Relaxed surfaces of GaTaW8S15Se3 (P-3m1)

Miller indices refer to the conventional cell with roughly a = 9.7 Å, c = 14.8 Å. A slab's termination, or an adsorbate's site, needn't be the most stable one. Unless it was free, the lattice is the bulk crystal's, which may come from another functional.

A (0001) slab (4 Ga, 60 S, 12 Se, 4 Ta and 32 W atoms), relaxed in r2SCAN:
112
Lattice="9.6633 0 0 0 16.7374 0 0 0 29.8714" pbc="T T F"
Ga 0 16.734 7.772
S 1.667 0.969 9.611
S 7.996 0.969 9.611
S 0 3.751 9.644
S 4.832 6.479 9.64
S 3.187 9.319 9.642
S 6.476 9.319 9.642
S 0 14.809 9.614
S 3.235 14.865 9.637
S 6.428 14.865 9.637
S 4.832 0.935 9.684
S 3.227 3.734 9.692
S 6.437 3.734 9.692
S 1.607 6.519 9.662
S 8.056 6.519 9.662
S 0 9.305 9.704
S 1.612 12.078 9.695
S 4.832 12.084 9.655
S 8.051 12.078 9.695
Ta 0 0.002 11.16
W 1.588 2.811 11.198
W 4.832 2.791 11.232
W 8.075 2.811 11.198
W 0 5.589 11.21
W 3.207 5.597 11.213
W 6.456 5.597 11.213
W 1.613 8.358 11.22
Ta 4.832 8.373 11.185
W 8.051 8.358 11.22
W 0 11.165 11.245
W 3.238 11.167 11.214
W 6.425 11.167 11.214
W 4.832 13.945 11.197
W 1.636 13.96 11.199
W 8.027 13.96 11.199
W 3.223 16.711 11.193
W 6.44 16.711 11.193
S 1.62 0.936 12.73
S 8.043 0.936 12.73
S 0 14.871 12.732
S 3.228 14.878 12.746
S 6.435 14.878 12.746
S 0 3.727 12.751
S 1.603 6.508 12.763
S 4.832 6.492 12.765
S 8.06 6.508 12.763
S 3.206 9.314 12.768
S 6.458 9.314 12.768
S 4.832 12.103 12.758
Se 4.832 0.896 12.916
Se 3.194 3.731 12.925
Se 6.47 3.731 12.925
Se 0 9.279 12.94
Se 1.636 12.115 12.931
Se 8.027 12.115 12.931
Ga 4.832 8.372 14.839
Ga 0 16.734 15.033
Se 1.638 4.638 16.947
Se 8.025 4.638 16.947
Se 3.196 12.991 16.94
Se 6.468 12.991 16.94
Se 4.832 15.827 16.931
Se 0 7.473 16.956
S 0 1.877 17.106
S 3.229 1.86 17.109
S 6.435 1.86 17.109
S 4.832 4.641 17.121
S 3.211 7.432 17.141
S 6.452 7.432 17.141
S 1.604 10.229 17.126
S 4.832 10.235 17.139
S 8.06 10.229 17.126
S 0 13.003 17.113
S 1.626 15.792 17.104
S 8.037 15.792 17.104
W 0 5.578 18.64
W 4.832 13.941 18.627
W 3.219 0.01 18.652
W 6.444 0.01 18.652
W 1.624 2.772 18.658
W 4.832 2.779 18.662
W 8.039 2.772 18.658
W 3.243 5.558 18.673
W 6.42 5.558 18.673
W 1.608 8.395 18.678
Ta 4.832 8.366 18.712
W 8.055 8.395 18.678
W 3.195 11.146 18.672
W 6.468 11.146 18.672
W 0 11.161 18.674
W 1.594 13.939 18.657
W 8.07 13.939 18.657
Ta 0 16.733 18.687
S 3.225 1.85 20.21
S 6.439 1.85 20.21
S 0 1.89 20.232
S 1.605 4.635 20.18
S 4.832 4.618 20.228
S 8.058 4.635 20.18
S 0 7.433 20.188
S 1.596 10.241 20.234
S 8.067 10.241 20.234
S 0 13.022 20.216
S 3.22 13.028 20.176
S 6.444 13.028 20.176
S 1.644 15.787 20.229
S 4.832 15.801 20.168
S 8.019 15.787 20.229
S 3.164 7.4 20.26
S 6.499 7.4 20.26
S 4.832 10.297 20.258
Ga 4.832 8.372 22.099

A (0001) slab (2 Ga, 30 S, 6 Se, 2 Ta and 16 W atoms), relaxed in r2SCAN with the first 19 atoms held:
56
Lattice="9.6633 0 0 -4.8317 8.3687 0 0 0 27.6916" pbc="T T F"
Ta 0 0 11.176
W -1.591 2.802 11.205
W 1.591 2.802 11.205
W 4.832 2.79 11.235
W -3.2 5.589 11.205
W 0 5.579 11.199
W 3.2 5.589 11.205
W -1.609 8.346 11.205
W 1.609 8.346 11.205
S 1.625 0.938 12.748
S 8.038 0.938 12.748
S 4.832 6.492 12.748
S 0 3.729 12.751
S -1.602 6.504 12.751
S 1.602 6.504 12.751
Se 4.832 0.9 12.926
Se 3.195 3.735 12.926
Se 6.468 3.735 12.926
Ga 0 0 14.936
Ga 0 0 7.795
S 1.667 0.962 9.621
S 7.996 0.962 9.621
S 0 3.732 9.647
S 4.832 6.444 9.621
S -1.6 6.503 9.647
S 1.6 6.503 9.647
S 4.832 0.932 9.693
S 3.223 3.718 9.693
S 6.44 3.718 9.693
Se -1.636 4.635 16.654
Se 1.636 4.635 16.654
Se 0 7.468 16.654
S 0 1.884 16.827
S 3.229 1.864 16.825
S 6.435 1.864 16.825
S 4.832 4.641 16.825
S -3.2 7.427 16.827
S 3.2 7.427 16.827
W 0 5.579 18.342
Ta 0 0 18.414
W 3.22 0.02 18.373
W 6.443 0.02 18.373
W 1.628 2.778 18.373
W 4.832 2.79 18.372
W 8.036 2.778 18.373
W 3.239 5.57 18.373
W 6.424 5.57 18.373
S 0 1.9 19.949
S 3.227 1.863 19.927
S 6.436 1.863 19.927
S 4.832 4.642 19.927
S -1.609 4.65 19.888
S 1.609 4.65 19.888
S -3.186 7.419 19.949
S 0 7.437 19.888
S 3.186 7.419 19.949
